Relaxed surfaces of BaBiSe3 (P212121)

Miller indices refer to the conventional cell with roughly a = 4.4 Å, b = 16.0 Å, c = 17.2 Å. A slab's termination, or an adsorbate's site, needn't be the most stable one. Unless it was free, the lattice is the bulk crystal's, which may come from another functional.

A (122) slab (24 Ba, 24 Bi and 72 Se atoms), relaxed in r2SCAN+rVV10 with the first 51 atoms held:
120
Lattice="18.4352 0 0 4.2132 18.6584 0 0 0 27.9742" pbc="T T F"
Se 10.061 7.344 11.811
Se 14.327 8.062 11.817
Se 9.104 15.41 11.804
Se 17.752 9.805 11.853
Se 20.535 13.08 11.89
Ba 3.932 3.792 11.966
Bi 8.416 4.828 12.165
Se 1.992 6.539 12.387
Bi 12.922 5.805 12.549
Se 12.662 13.323 12.548
Se 5.214 16.363 12.492
Se 16.511 13.93 12.803
Se 3.506 0.767 12.995
Se 18.942 3.787 13.001
Ba 17.254 6.726 13.001
Se 19.383 16.838 13.031
Se 17.886 1.526 13.094
Se 6.892 2.481 13.095
Se 11.069 3.131 13.25
Ba 9.237 12.545 13.231
Se 15.093 4.378 13.292
Bi 19.927 10.373 13.365
Ba 15.262 10.945 13.584
Bi 9.571 0.864 13.76
Se 7.556 9.732 13.794
Bi 4.753 13.375 13.882
Ba 14.236 1.404 14.048
Ba 5.024 7.645 14.14
Se 11.611 10.305 14.302
Se 15.959 18.009 14.323
Bi 9.695 8.19 14.418
Bi 18.682 14.305 14.368
Se 20.142 7.777 14.537
Se 11.462 17.099 14.553
Ba 8.145 16.713 14.714
Ba 14.35 15.25 14.766
Bi 21.909 17.28 14.943
Se 4.17 10.931 15.022
Se 11.177 14.664 15.028
Se 4.065 4.594 15.065
Se 7.955 5.739 15.333
Se 12.221 6.457 15.338
Se 6.997 13.804 15.326
Se 15.645 8.2 15.375
Se 18.428 11.474 15.411
Ba 1.825 2.187 15.487
Bi 6.309 3.223 15.687
Se 18.321 4.933 15.909
Se 21.543 14.757 16.014
Bi 10.815 4.199 16.071
Se 10.555 11.717 16.07
Se 8.299 7.762 7.872
Bi 3.325 1.564 8.121
Se 19.93 11.322 8.157
Se 12.116 8.879 8.443
Se 16.255 9.775 8.449
Ba 6.25 5.409 8.511
Se 4.014 8.06 8.917
Bi 10.405 6.701 9.035
Bi 14.974 7.608 9.142
Se 18.436 15.461 9.178
Se 7.627 17.801 9.244
Se 5.551 2.389 9.271
Se 3.007 5.94 9.279
Ba 19.129 8.373 9.342
Se 1.558 2.803 9.727
Se 8.944 4.009 9.692
Se 17.144 6.024 9.742
Bi 3.426 11.962 9.718
Ba 11.426 14.144 9.819
Se 13.092 4.712 9.87
Ba 17.471 12.438 10.02
Se 9.73 11.539 10.135
Bi 11.751 2.495 10.488
Ba 16.418 3.153 10.599
Ba 7.447 9.291 10.597
Se 13.787 12.102 10.698
Bi 6.718 15.027 10.667
Se 9.445 0.075 10.772
Se 13.922 0.987 10.75
Bi 11.858 10.013 10.835
Bi 20.431 15.716 10.834
Se 4.033 9.445 10.921
Ba 10.318 18.475 11.204
Bi 1.492 0.352 11.304
Ba 16.482 16.876 11.303
Se 13.216 16.422 11.415
Se 6.193 6.257 11.518
Se 6.284 12.471 11.528
Se 14.326 12.35 16.314
Se 16.738 2.1 16.376
Se 4.873 1.037 16.471
Se 9.08 1.55 16.493
Ba 15.149 5.066 16.475
Se 17.355 15.225 16.46
Se 5.594 17.843 16.491
Se 19.961 18.567 16.551
Se 12.874 2.77 16.913
Bi 17.818 8.811 16.941
Ba 7.267 10.903 16.954
Bi 11.579 18.028 17.139
Ba 2.623 6.313 17.423
Bi 2.864 11.682 17.389
Ba 16.425 18.187 17.397
Se 5.466 8.063 17.492
Se 9.731 8.109 17.529
Ba 13.03 9.664 17.451
Bi 7.493 6.497 17.849
Se 13.766 16.501 17.839
Se 17.904 6.126 18.025
Ba 5.853 15.02 18.028
Se 9.066 15.895 17.958
Se 2.135 9.27 18.236
Ba 12.008 13.898 18.211
Se 8.915 13.55 18.413
Bi 15.743 12.248 18.593
Se 16.177 9.597 18.932
Se 4.976 12.062 18.901
Se 9.68 9.822 19.088
Se 13.575 11.787 19.999

A (021) slab (16 Ba, 16 Bi and 48 Se atoms), relaxed in r2SCAN+rVV10 with the first 38 atoms held:
80
Lattice="4.4065 0 0 0 37.6172 0 0 0 30.7923" pbc="T T F"
Se 1.03 25.543 12.332
Se 3.722 15.465 12.448
Se 3.226 3.014 12.45
Ba 3.151 27.924 12.643
Se 1.181 21.157 12.768
Bi 1.061 31.823 12.758
Ba 3.458 18.767 13.161
Bi 3.346 11.616 13.425
Ba 3.339 23.455 13.511
Se 0.889 9.668 13.641
Se 0.719 13.832 13.713
Bi 3.3 35.556 13.742
Bi 3.309 7.394 13.848
Se 0.983 5.612 14.178
Ba 1.067 2.145 14.704
Se 3.688 30.652 14.661
Se 1.22 34.178 14.918
Se 0.684 28.642 15.134
Se 1.173 17.511 15.208
Se 3.376 37.531 15.585
Se 2.887 26.4 15.658
Se 3.424 20.864 15.874
Ba 3.27 15.28 16.088
Se 1.484 24.389 16.131
Se 3.186 11.813 16.614
Bi 1.106 10.031 16.945
Se 2.922 3.593 17.079
Bi 1.097 19.486 17.05
Se 3.093 7.756 17.152
Ba 1.136 31.587 17.281
Bi 1.142 5.808 17.367
Ba 1.255 36.275 17.631
Bi 3.264 23.218 18.034
Se 3.384 33.885 18.024
Ba 0.948 27.117 18.149
Se 1.519 1.96 18.344
Se 1.023 14.41 18.342
Se 3.234 29.498 18.46
Se 1.086 32.814 7.73
Se 2.947 3.913 8.381
Se 3.424 36.24 8.572
Se 1.657 1.985 8.743
Ba 3.284 30.912 9.005
Se 3.257 27.185 9.3
Bi 1.114 34.723 9.541
Bi 1.183 25.45 9.672
Se 3.014 18.928 9.776
Se 3.16 23.078 9.899
Bi 1.242 21.189 10.119
Ba 1.127 9.347 10.493
Se 3.436 11.727 10.515
Bi 3.31 0.756 10.615
Ba 1.41 14.182 10.568
Ba 0.964 4.547 10.75
Se 1.689 17.333 10.951
Se 3.284 7.154 11.099
Se 1.032 29.72 11.056
Se 3.495 33.224 11.439
Se 1.377 37.135 12.152
Se 3.581 17.907 18.64
Se 1.291 21.818 19.354
Se 1.081 10.271 19.693
Se 3.235 25.322 19.737
Se 3.892 0.092 19.841
Ba 3.167 12.877 20.043
Ba 3.613 3.243 20.224
Bi 1.107 16.668 20.178
Se 1.233 5.698 20.277
Ba 3.33 8.078 20.299
Bi 3.445 33.853 20.673
Se 0.957 31.963 20.893
Se 0.811 36.114 21.016
Bi 3.386 29.592 21.12
Bi 3.317 20.319 21.251
Se 1.054 27.857 21.492
Ba 1.081 24.13 21.788
Se 3.86 15.44 22.05
Se 1.221 18.801 22.22
Se 0.743 13.512 22.412
Se 3.289 22.228 23.062

A (130) slab (24 Ba, 24 Bi and 72 Se atoms), relaxed in r2SCAN+rVV10 with the first 56 atoms held:
120
Lattice="16.9769 0 0 0 20.9032 0 0 0 28.6675" pbc="T T F"
Se 6.214 15.547 12.033
Se 4.613 18.989 12.016
Ba 10.038 5.022 12.138
Se 9.613 1.815 12.253
Se 16.511 7.952 12.299
Se 1.618 0.698 12.351
Se 8.954 18.494 12.41
Se 15.358 3.909 12.574
Se 6.87 11.418 12.68
Se 0.466 17.736 12.844
Se 10.107 14.629 12.903
Se 8.023 7.375 12.955
Se 1.125 13.513 13.002
Ba 1.549 10.306 13.116
Se 13.102 17.241 13.238
Se 14.703 20.684 13.221
Ba 6.939 0.048 13.354
Se 12.364 6.89 13.361
Se 10.763 10.383 13.405
Se 11.631 2.362 13.617
Se 7.364 3.589 13.648
Bi 3.47 2.751 13.846
Bi 5.019 13.151 13.783
Bi 0.524 6.053 13.948
Bi 7.965 16.499 13.941
Ba 11.347 19.949 13.93
Ba 14.118 9.541 13.983
Se 13.834 13.298 14.21
Se 5.346 4.816 14.458
Bi 16.453 1.615 14.727
Ba 5.63 8.573 14.684
Bi 9.012 12.061 14.72
Ba 2.859 19.069 14.738
Bi 11.958 15.363 14.821
Bi 13.507 4.963 14.884
Se 15.852 14.525 15.019
Se 3.143 15.752 15.051
Se 2.274 7.732 15.263
Se 3.875 11.224 15.306
Ba 15.428 18.066 15.313
Se 4.613 0.873 15.429
Se 6.214 18.333 15.447
Ba 10.038 7.809 15.551
Se 9.613 4.601 15.666
Se 16.511 10.739 15.713
Se 8.954 0.378 15.823
Se 1.618 3.485 15.765
Se 15.358 6.696 15.987
Se 6.87 14.205 16.094
Se 10.107 17.416 16.316
Se 0.466 20.523 16.258
Se 8.023 10.162 16.368
Se 1.125 16.3 16.415
Ba 1.549 13.092 16.53
Se 14.703 2.568 16.634
Se 13.102 20.028 16.652
Bi 16.626 17.273 8.247
Se 3.097 9.813 8.254
Se 16.322 5.318 8.793
Ba 15.654 12.374 8.862
Se 1.672 18.747 9.124
Se 6.796 8.249 9.271
Se 0.487 14.979 9.295
Se 1.303 10.598 9.633
Ba 1.503 7.429 9.806
Se 13.086 14.226 9.789
Se 12.199 4.016 9.881
Se 10.576 7.318 9.857
Se 14.626 18.027 9.91
Bi 5.028 9.979 10.286
Se 7.351 1.749 10.425
Bi 0.22 3.553 10.512
Ba 13.829 6.705 10.546
Bi 3.464 20.819 10.556
Se 13.936 10.459 10.824
Ba 11.161 16.708 10.82
Bi 8.954 8.991 11.009
Se 5.141 2.219 11.118
Ba 5.804 5.655 11.241
Ba 2.998 16.332 11.156
Bi 16.48 19.704 11.341
Bi 13.353 2.326 11.437
Se 2.259 4.88 11.689
Bi 12.352 12.442 11.715
Se 3.15 13.001 11.692
Ba 15.43 15.406 11.838
Se 3.871 8.216 11.92
Se 16.268 12.177 11.975
Se 7.78 5.937 16.692
Se 12.359 9.898 16.748
Ba 6.941 2.708 16.829
Se 11.638 5.113 16.975
Bi 3.863 5.672 16.953
Se 10.748 13.234 16.978
Bi 4.865 15.788 17.23
Bi 7.991 19.313 17.326
Ba 14.292 12.459 17.427
Ba 11.487 1.783 17.512
Se 13.63 15.895 17.549
Bi 0.466 9.123 17.658
Ba 2.673 1.406 17.847
Se 5.448 7.655 17.843
Ba 5.341 11.409 18.122
Bi 11.952 18.198 18.111
Bi 8.709 14.562 18.155
Se 15.84 16.365 18.243
Bi 13.516 8.135 18.382
Se 6.138 0.087 18.758
Se 2.088 10.796 18.811
Se 3.711 14.098 18.787
Se 4.597 3.888 18.878
Ba 9.991 10.685 18.862
Se 9.792 7.516 19.035
Se 8.976 3.135 19.372
Se 15.285 9.865 19.396
Se 10.16 20.27 19.544
Ba 7.166 5.74 19.805
Se 7.834 12.796 19.875
Bi 8.138 0.841 20.421
Se 11.585 8.301 20.414

A (130) slab (40 Ba, 40 Bi and 120 Se atoms), relaxed in r2SCAN+rVV10 with the first 56 atoms held:
200
Lattice="16.9769 0 0 0 20.9032 0 0 0 35.4943" pbc="T T F"
Se 4.613 0.873 15.429
Se 6.214 18.333 15.447
Ba 10.038 7.809 15.551
Se 9.613 4.601 15.666
Se 16.511 10.739 15.713
Se 8.954 0.378 15.823
Se 1.618 3.485 15.765
Se 15.358 6.696 15.987
Se 6.87 14.205 16.094
Se 10.107 17.416 16.316
Se 0.466 20.523 16.258
Se 8.023 10.162 16.368
Se 1.125 16.3 16.415
Ba 1.549 13.092 16.53
Se 14.703 2.568 16.634
Se 13.102 20.028 16.652
Ba 6.939 2.835 16.768
Se 12.364 9.677 16.774
Se 10.763 13.169 16.818
Se 11.631 5.149 17.03
Se 7.364 6.376 17.062
Bi 5.019 15.938 17.197
Ba 11.347 1.832 17.343
Bi 3.47 5.537 17.26
Bi 0.524 8.84 17.361
Ba 14.118 12.328 17.397
Bi 7.965 19.286 17.354
Se 13.834 16.085 17.623
Se 5.346 7.603 17.871
Bi 16.453 4.402 18.14
Ba 5.63 11.36 18.098
Bi 9.012 14.848 18.133
Ba 2.859 0.952 18.151
Bi 11.958 18.15 18.235
Bi 13.507 7.75 18.298
Se 15.852 17.312 18.433
Se 3.143 18.539 18.464
Se 2.274 10.518 18.676
Se 3.875 14.011 18.72
Ba 15.428 20.853 18.727
Se 4.613 3.66 18.843
Se 6.214 0.217 18.86
Ba 10.038 10.595 18.965
Se 9.613 7.388 19.079
Se 16.511 13.526 19.126
Se 8.954 3.165 19.237
Se 1.618 6.272 19.178
Se 15.358 9.483 19.401
Se 6.87 16.992 19.507
Se 0.466 2.407 19.671
Se 10.107 20.203 19.73
Se 8.023 12.949 19.782
Se 1.125 19.086 19.828
Ba 1.549 15.879 19.943
Se 14.703 5.354 20.048
Se 13.102 1.912 20.065
Se 3.082 9.762 8.217
Bi 16.529 17.3 8.285
Se 16.341 5.324 8.767
Ba 15.646 12.357 8.922
Se 1.607 18.819 9.115
Se 6.79 8.127 9.23
Se 0.43 15.026 9.303
Se 1.357 10.604 9.66
Ba 1.501 7.433 9.82
Se 13.198 14.239 9.837
Se 12.229 3.943 9.857
Se 10.633 7.317 9.866
Se 14.625 18.038 10.024
Bi 5.048 9.888 10.19
Se 7.375 2.123 10.258
Bi 0.219 3.59 10.519
Ba 13.819 6.679 10.536
Bi 3.378 20.835 10.48
Ba 11.257 16.641 10.802
Se 14.006 10.45 10.902
Bi 8.953 8.931 11.025
Se 5.151 2.232 11.123
Ba 2.904 16.313 11.091
Ba 5.796 5.604 11.293
Bi 16.532 19.695 11.382
Bi 13.373 2.303 11.494
Se 3.258 13.013 11.618
Bi 12.286 12.386 11.691
Se 2.21 4.921 11.759
Se 4.672 18.976 11.758
Se 3.906 8.187 11.905
Se 9.018 1.955 12.007
Se 16.418 12.168 11.994
Ba 15.423 15.357 11.991
Ba 10.119 4.966 12.094
Se 6.013 15.622 12.173
Se 8.984 18.512 12.173
Se 16.45 7.963 12.263
Se 1.658 0.73 12.389
Se 15.349 4.007 12.529
Se 6.892 11.346 12.658
Se 8.026 7.269 12.935
Se 1.288 13.533 12.902
Se 9.984 14.556 12.871
Se 0.552 17.722 12.858
Ba 1.698 10.233 13.163
Se 10.725 10.241 13.312
Se 13.033 17.213 13.273
Se 14.712 20.672 13.281
Ba 6.883 20.833 13.26
Se 12.344 6.823 13.41
Se 7.354 3.565 13.609
Se 11.799 2.479 13.692
Bi 5.19 13.182 13.736
Bi 7.908 16.555 13.774
Bi 3.498 2.823 13.915
Bi 0.467 6.128 13.997
Ba 14.103 9.484 14.018
Se 13.666 13.208 13.985
Ba 11.309 19.894 14.017
Se 5.318 4.886 14.523
Bi 8.978 11.925 14.541
Ba 2.926 19.143 14.606
Bi 16.409 1.57 14.719
Ba 5.676 8.635 14.67
Bi 11.809 15.196 14.79
Bi 13.461 4.871 14.906
Se 3.162 15.797 14.989
Se 2.283 7.728 15.262
Se 3.901 11.248 15.331
Se 16.349 15.037 15.327
Ba 15.376 18.164 15.317
Ba 6.888 5.524 20.177
Se 7.861 8.651 20.167
Se 12.39 12.439 20.164
Se 10.771 15.96 20.233
Se 11.651 7.891 20.505
Bi 4.973 18.817 20.589
Bi 3.321 8.492 20.704
Bi 7.92 1.214 20.775
Ba 14.165 15.052 20.825
Ba 11.414 4.545 20.888
Bi 0.489 11.763 20.953
Se 13.806 18.801 20.971
Ba 2.821 3.794 21.477
Se 5.178 10.479 21.509
Ba 5.614 14.204 21.476
Bi 8.956 17.56 21.497
Bi 11.987 20.865 21.579
Bi 16.396 7.132 21.72
Se 3.31 0.305 21.803
Bi 13.679 10.506 21.758
Se 15.842 20.123 21.885
Se 3.856 16.865 22.084
Ba 15.372 2.855 22.234
Se 6.223 3.016 22.213
Se 4.545 6.475 22.221
Se 2.237 13.446 22.183
Ba 10.187 13.455 22.331
Se 9.041 5.966 22.637
Se 1.495 9.131 22.624
Se 9.776 10.155 22.592
Se 16.514 16.418 22.559
Se 15.381 12.342 22.836
Se 6.861 19.681 22.966
Se 10.147 2.055 23.106
Se 7.962 15.724 23.232
Se 0.495 5.176 23.321
Se 14.501 8.066 23.322
Ba 1.631 18.721 23.4
Se 0.529 0.829 23.487
Ba 6.934 8.331 23.503
Se 7.93 11.52 23.5
Se 12.394 15.501 23.589
Se 13.161 4.712 23.736
Se 10.698 18.767 23.735
Bi 3.797 11.302 23.804
Se 11.746 10.675 23.877
Bi 4.884 0.482 24.001
Bi 8.044 3.993 24.113
Ba 14.284 18.084 24.202
Se 13.639 0.552 24.372
Ba 11.393 7.374 24.403
Bi 0.464 14.757 24.469
Se 5.517 13.238 24.592
Ba 2.769 7.046 24.692
Bi 11.866 2.853 25.014
Ba 5.33 17.009 24.959
Bi 8.707 20.097 24.975
Se 15.863 0.661 25.236
Bi 13.537 13.799 25.304
Se 6.137 5.65 25.471
Se 2.144 16.371 25.629
Se 3.74 19.745 25.637
Se 4.709 9.449 25.657
Ba 9.99 16.255 25.675
Se 9.845 13.084 25.834
Se 8.918 8.661 26.192
Se 15.279 15.561 26.265
Se 10.096 4.869 26.38
Ba 7.158 11.331 26.572
Se 7.852 18.363 26.728
Bi 8.041 6.388 27.21
Se 11.571 13.926 27.278

A (104) slab (32 Ba, 32 Bi and 96 Se atoms), relaxed in r2SCAN+rVV10:
160
Lattice="16.1921 0 0 0 24.4724 0 0 0 27.6714" pbc="T T F"
Se 11.523 18.734 7.91
Se 5.33 16.963 8.04
Se 4.013 1.636 8.127
Se 12.836 10.101 8.116
Bi 4.39 19.452 8.095
Se 6.56 11.099 8.212
Se 10.941 4.501 8.295
Bi 11.799 7.613 8.268
Bi 6.19 13.751 8.355
Se 9.32 8.32 8.478
Se 9.764 23.114 8.548
Bi 10.268 1.358 8.617
Se 6.696 20.614 8.603
Se 4.431 3.862 8.672
Ba 9.761 11.594 8.734
Se 8.685 14.617 8.653
Se 7.789 2.21 8.754
Ba 8.571 17.953 8.932
Ba 6.513 23.78 8.941
Ba 7.821 5.459 8.978
Ba 1.322 3.037 9.491
Se 0.89 6.273 9.611
Ba 15.74 9.222 9.589
Se 15.752 12.388 9.575
Ba 14.496 15.336 9.626
Se 0.373 0.01 9.727
Se 15.149 18.424 9.707
Ba 0.242 21.278 9.711
Se 1.629 15.699 10.094
Bi 12.506 19.02 10.278
Bi 2.008 13.106 10.388
Se 14.437 3.343 10.485
Se 2.751 9.774 10.463
Se 3.245 19.57 10.537
Bi 14.113 0.648 10.615
Bi 3.305 7.152 10.577
Se 11.977 13.074 10.643
Se 13.313 21.959 10.683
Se 12.275 10.709 10.795
Bi 4.501 16.629 10.774
Se 3.925 22.917 10.829
Bi 11.626 4.35 10.855
Se 12.924 7.161 10.917
Se 5.138 4.184 10.952
Bi 5.973 10.593 11.008
Se 5.366 13.917 10.951
Se 11.61 16.25 11.009
Se 4.345 0.825 11.117
Se 6.425 7.908 11.076
Bi 10.173 22.652 11.217
Se 10.883 1.533 11.286
Se 9.565 20.027 11.45
Se 8.471 11.407 11.738
Se 6.995 17.405 11.745
Se 9.109 5.207 11.765
Ba 9.653 8.458 11.784
Se 7.65 23.508 11.919
Ba 8.765 14.623 11.989
Ba 6.185 20.546 11.968
Ba 7.69 2.289 12.096
Ba 15.618 5.828 12.524
Ba 0.592 18.005 12.518
Se 1.193 3.025 12.68
Se 15.677 9.127 12.737
Ba 14.542 12.196 12.698
Se 15.134 15.31 12.816
Se 0.472 21.256 12.847
Ba 1.718 24.251 12.796
Se 1.615 12.647 13.107
Se 2.832 6.768 13.249
Se 12.335 7.353 13.243
Se 14.607 0.232 13.296
Bi 2.055 9.843 13.338
Bi 14.053 21.863 13.345
Se 4.825 1.202 13.504
Bi 3.624 3.867 13.458
Bi 12.678 16.201 13.517
Se 11.803 10.645 13.578
Se 3.335 16.485 13.598
Se 13.303 18.875 13.72
Se 5.207 10.568 13.951
Se 11.431 12.958 14.073
Se 3.707 18.798 14.094
Bi 11.72 1.104 14.214
Se 12.921 3.768 14.167
Bi 4.582 13.242 14.154
Bi 5.957 7.58 14.326
Bi 10.151 19.6 14.334
Se 6.511 4.739 14.375
Se 4.238 22.09 14.428
Se 10.928 22.675 14.423
Se 9.711 16.796 14.565
Se 8.568 8.187 14.825
Ba 9.814 5.192 14.876
Se 7.038 14.133 14.856
Se 7.581 20.316 14.934
Se 9.289 1.946 14.991
Ba 6.446 17.247 14.973
Ba 7.522 23.615 15.147
Ba 8.689 11.438 15.153
Ba 15.786 2.682 15.575
Ba 14.281 8.897 15.703
Ba 0.668 14.82 15.682
Se 15.746 5.935 15.753
Se 15.092 12.038 15.927
Se 0.375 18.036 15.933
Ba 1.557 20.985 15.888
Se 1.012 24.236 15.907
Se 1.469 9.416 16.222
Se 2.787 3.437 16.385
Bi 2.077 6.791 16.454
Se 12.441 4.146 16.554
Se 14.521 21.535 16.596
Se 13.234 0.787 16.719
Se 3.514 13.193 16.662
Se 13.462 15.526 16.72
Bi 14.069 18.85 16.663
Bi 3.53 0.621 16.816
Se 12.021 6.526 16.842
Se 4.828 22.282 16.754
Bi 12.597 12.814 16.897
Se 4.179 18.734 16.877
Se 5.217 7.485 16.988
Se 3.881 16.369 17.028
Bi 6.017 4.322 17.056
Se 11.341 9.873 17.134
Bi 11.401 22.291 17.095
Se 6.341 1.627 17.186
Se 10.847 19.669 17.208
Bi 10.104 16.337 17.284
Bi 4.41 10.423 17.393
Se 9.725 13.744 17.578
Se 8.469 4.961 17.944
Ba 8.338 8.165 17.961
Se 7.053 11.019 17.964
Ba 6.4 14.107 18.045
Se 7.656 17.055 18.096
Ba 7.644 20.221 18.083
Se 8.986 23.17 18.061
Ba 9.418 1.934 18.181
Ba 14.609 5.663 18.731
Ba 0.475 11.49 18.739
Ba 15.917 23.984 18.694
Se 15.885 2.76 18.918
Ba 1.665 17.85 18.938
Se 12.527 1.108 19
Se 0.589 14.826 19.019
Bi 2.172 3.613 19.054
Se 1.668 6.329 19.123
Se 14.792 8.829 19.068
Se 1.224 21.124 19.193
Bi 14.286 15.692 19.317
Se 2.845 0.469 19.376
Bi 3.702 21.83 19.404
Se 12.109 3.334 19.544
Se 14.656 18.345 19.459
Bi 12.486 9.991 19.576
Se 13.426 12.48 19.631
Se 4.74 19.342 19.555
Se 3.427 10.709 19.761

A (133) slab (32 Ba, 32 Bi and 96 Se atoms), relaxed in r2SCAN+rVV10 with the first 89 atoms held:
160
Lattice="20.9032 0 0 8.3604 19.8262 0 0 0 30.9283" pbc="T T F"
Bi 15.94 5.552 12.359
Se 7.734 2.203 12.597
Se 24.07 9.975 12.645
Ba 25.525 12.809 12.579
Se 15.958 12.038 12.727
Bi 6.056 0.025 12.819
Se 20.205 11.217 12.818
Bi 10.539 15.152 12.878
Se 12.272 17.307 12.889
Se 7.938 12.891 12.994
Se 7.39 10.458 13.12
Se 15.754 2.837 13.228
Ba 19.071 2.432 13.349
Se 11.227 3.596 13.387
Ba 10.598 10.763 13.437
Ba 23.642 17.018 13.502
Bi 14.85 9.455 13.619
Se 12.466 13.386 13.591
Se 18.874 15.084 13.624
Se 21.778 4.292 13.663
Ba 23.74 6.975 13.718
Se 6.378 7.49 13.686
Bi 19.288 8.156 13.746
Se 16.315 18.152 13.72
Se 26.099 19.231 13.734
Se 13.515 0.051 13.94
Ba 15.117 15.21 13.965
Se 20.101 17.23 13.973
Ba 10.308 0.473 14.061
Se 22.817 13.955 14.077
Se 14.207 6.567 14.26
Bi 2.753 2.495 14.428
Se 18.336 5.672 14.475
Bi 28.094 17.593 14.534
Se 10.164 7.696 14.62
Se 0.7 0.138 14.752
Ba 8.575 4.777 14.826
Se 4.818 4.417 14.873
Se 26.26 15.317 14.919
Bi 18.153 12.03 15.054
Bi 13.153 3.789 15.282
Se 4.947 0.44 15.52
Ba 22.738 11.046 15.502
Se 21.283 8.212 15.568
Se 13.172 10.275 15.65
Se 17.418 9.454 15.741
Bi 11.629 18.088 15.742
Bi 7.752 13.389 15.801
Se 9.485 15.544 15.812
Se 5.151 11.128 15.917
Se 4.604 8.695 16.043
Se 12.967 1.074 16.15
Ba 16.284 0.669 16.272
Se 8.44 1.833 16.31
Ba 7.811 9 16.36
Ba 20.855 15.255 16.425
Bi 12.063 7.692 16.542
Se 9.679 11.623 16.514
Se 16.087 13.321 16.547
Se 18.992 2.529 16.586
Ba 20.954 5.212 16.641
Se 3.591 5.727 16.609
Se 13.528 16.389 16.643
Bi 16.502 6.393 16.669
Se 23.312 17.468 16.657
Ba 12.33 13.447 16.887
Se 17.314 15.467 16.896
Se 19.089 18.114 16.863
Se 20.03 12.192 17
Ba 15.881 18.537 16.984
Se 11.421 4.804 17.183
Bi 20.869 0.732 17.35
Se 15.549 3.909 17.398
Se 7.377 5.933 17.543
Bi 25.307 15.83 17.457
Ba 5.789 3.014 17.749
Se 27.177 18.201 17.675
Se 2.032 2.654 17.796
Se 23.473 13.554 17.842
Bi 15.366 10.267 17.977
Bi 10.366 2.026 18.205
Ba 19.951 9.283 18.425
Se 10.521 18.503 18.443
Se 18.497 6.449 18.491
Se 10.385 8.512 18.572
Se 14.632 7.691 18.664
Bi 4.966 11.626 18.723
Se 6.698 13.781 18.735
Bi 8.842 16.325 18.665
Bi 24.668 11.611 8.208
Se 23.932 9.17 8.705
Bi 23.48 15.425 9.273
Se 6.001 11.737 9.615
Se 10.347 4.114 9.779
Bi 8.878 2.005 10.033
Se 10.382 12.356 9.991
Se 22.98 12.845 9.996
Ba 7.778 14.308 10.091
Se 10.994 14.643 10.086
Se 15.039 19.073 10.09
Bi 13.48 16.973 10.243
Se 14.292 5.3 10.333
Se 20.512 1.315 10.623
Ba 22.253 4.162 10.618
Se 15.337 15.174 10.611
Se 10.713 0.198 10.685
Se 3.871 5.991 10.7
Ba 13.618 12.37 10.722
Ba 26.531 18.875 10.674
Ba 5.621 8.739 10.791
Se 25.663 15.748 10.787
Se 21.689 16.594 10.778
Se 23.318 19.475 10.939
Ba 12.948 2.417 10.983
Bi 21.986 9.797 10.978
Se 16.165 1.734 11.069
Ba 17.943 17.145 11.146
Se 21.128 7.289 11.526
Se 12.937 9.422 11.607
Se 3.444 1.87 11.842
Se 8.1 17.148 11.866
Bi 5.565 4.336 11.95
Se 7.623 6.188 11.967
Ba 11.703 6.465 11.952
Bi 9.745 19.575 11.966
Bi 20.924 13.785 12.217
Se 22.982 6.995 18.649
Se 23.317 9.348 18.608
Se 18.666 19.19 18.992
Se 5.446 0.038 19.186
Ba 21.977 18.379 19.344
Bi 9.306 6.014 19.395
Ba 5.131 7.302 19.407
Se 6.883 9.914 19.438
Se 13.147 11.554 19.407
Se 15.942 0.828 19.505
Ba 17.98 3.472 19.497
Se 21.903 3.935 19.471
Ba 17.958 13.451 19.502
Se 14.342 13.624 19.583
Ba 9.55 11.59 19.675
Se 10.589 14.637 19.68
Se 20.431 15.628 19.666
Se 16.237 16.466 19.724
Se 17.222 10.403 19.823
Se 8.382 2.994 19.947
Ba 13.066 16.649 19.861
Se 20.88 0.301 20.245
Bi 26.091 18.813 20.218
Se 24.56 16.631 20.299
Bi 22.267 13.834 20.357
Se 4.598 4.315 20.548
Se 20.725 11.778 20.608
Ba 3.04 1.545 20.848
Bi 7.301 0.038 21.137
Se 7.745 6.715 21.442
Se 19.413 1.42 21.676
Se 15.472 17.246 21.906
Bi 6.78 3.989 21.968
Se 5.756 1.331 22.875
